Relaxed structures: P63/mmc Mg(0001) on Fd-3m HfW2(111)

3 cells of Mg(0001) on 1 of HfW2(111), with [01-10] along [10-1]; the film is strained by −1.8% and −1.8% in the plane and +0.9% along its normal. The learned potential PET-MAD placed the film on the substrate, for up to three pairs of terminations. DFT then relaxed up to 6 Å on each side of the interface, with the rest of the substrate held and the rest of the film rigid, and the same atoms of each slab alone.

The interface (Hf6Mg15W12), relaxed in r2SCAN+rVV10:
33
Lattice="5.3444 0 0 -2.6722 4.6284 0 0 0 38.4" pbc="T T F"
Hf 2.679 1.549 7.153
W 0.011 0.003 7.566
Hf 0.012 3.09 8.073
W 1.34 0.771 9.684
W 4.013 0.772 9.688
W 2.677 3.085 9.687
Hf 0.003 3.086 11.324
W 2.674 1.542 11.861
Hf 0 0 12.416
W 1.337 2.313 14.05
W 2.671 0.002 14.052
W 4.006 2.314 14.052
Hf -0.001 0.001 15.694
W -0.001 3.087 16.228
Hf 2.674 1.542 16.778
W 0.005 1.524 18.405
W -1.367 3.868 18.416
W 1.352 3.867 18.406
Mg 2.667 1.544 19.886
Mg 5.34 0.004 20.914
Mg 0.004 3.085 20.916
Mg 3.549 0.034 23.43
Mg 0.925 1.551 23.428
Mg 3.55 3.067 23.434
Mg -0.001 0.001 26.029
Mg 2.671 1.544 26.029
Mg -0.001 3.087 26.029
Mg 0.89 1.54 28.645
Mg 3.562 3.083 28.645
Mg 0.89 4.626 28.645
Mg 0 0.001 31.283
Mg 2.672 1.544 31.283
Mg 0 3.087 31.283

The strained slab of P63/mmc Mg(0001) alone (Mg15), relaxed in r2SCAN+rVV10:
15
Lattice="5.3444 0 0 -2.6722 4.6284 0 0 0 24" pbc="T T F"
Mg 2.666 1.553 6.75
Mg -0.006 0.011 6.752
Mg -0.006 3.096 6.755
Mg 3.556 0.009 9.39
Mg 0.884 1.552 9.387
Mg 3.554 3.094 9.386
Mg -0.005 0.01 11.996
Mg 2.667 1.553 11.996
Mg -0.005 3.095 11.996
Mg 3.559 0.006 14.612
Mg 0.887 1.549 14.612
Mg -1.786 3.092 14.612
Mg -0.004 0.01 17.25
Mg 2.668 1.553 17.25
Mg -0.004 3.096 17.25

The interface (Hf6Mg15W12), relaxed in r2SCAN+rVV10:
33
Lattice="5.3444 0 0 -2.6722 4.6284 0 0 0 38.4" pbc="T T F"
W 1.317 0.75 7.299
W 4.035 0.751 7.302
W 2.672 3.108 7.301
Hf 0.002 3.085 8.78
W 2.674 1.541 9.407
Hf -2.671 4.627 9.911
W -1.334 2.314 11.578
W 1.336 2.314 11.579
W 0 4.626 11.576
Hf 0 0 13.219
W 0.001 3.085 13.76
Hf 2.671 1.544 14.322
W 0.002 1.537 15.947
W -1.343 3.861 15.95
W 1.341 3.863 15.946
Hf 2.676 1.542 17.541
W 0.001 0 18.224
Hf 0.002 3.086 18.395
Mg 1.697 0.125 20.629
Mg 4.349 1.391 20.609
Mg 1.929 3.062 20.624
Mg -0.014 3.076 23.116
Mg 2.665 1.532 23.256
Mg 2.661 4.622 23.284
Mg 4.444 1.536 25.82
Mg 1.771 3.079 25.82
Mg -0.901 4.622 25.82
Mg 2.663 1.532 28.436
Mg -0.009 3.075 28.436
Mg 2.663 4.618 28.436
Mg 4.444 1.536 31.075
Mg 1.772 3.079 31.075
Mg -0.9 4.622 31.075

The interface (Hf6Mg15W12), relaxed in r2SCAN+rVV10:
33
Lattice="5.3444 0 0 -2.6722 4.6284 0 0 0 38.4" pbc="T T F"
W 0.007 0.009 6.594
Hf 0.01 3.093 7.113
W 1.349 0.777 8.584
W 4.006 0.778 8.586
W 2.678 3.077 8.587
Hf 0.003 3.084 10.248
W 2.676 1.542 10.791
Hf -2.67 4.627 11.316
W 2.672 0 12.972
W -1.336 2.314 12.972
W 1.336 2.314 12.972
Hf -2.671 4.627 14.602
W 0 3.084 15.146
Hf 2.674 1.54 15.674
W 0.003 1.517 17.349
W -1.358 3.865 17.345
W 1.358 3.864 17.349
Hf 2.675 1.539 18.724
Mg 0.001 0.002 19.962
Mg -0.002 3.079 19.959
Mg 2.709 1.554 21.656
Mg 0.066 1.498 23.594
Mg 0.079 4.552 24.135
Mg 2.75 3.062 24.187
Mg 1.866 1.506 26.703
Mg -0.806 3.049 26.703
Mg 1.866 4.592 26.703
Mg 0.085 1.503 29.319
Mg 2.757 3.045 29.319
Mg 0.085 4.588 29.319
Mg 1.867 1.507 31.958
Mg -0.806 3.049 31.958
Mg 1.867 4.592 31.958
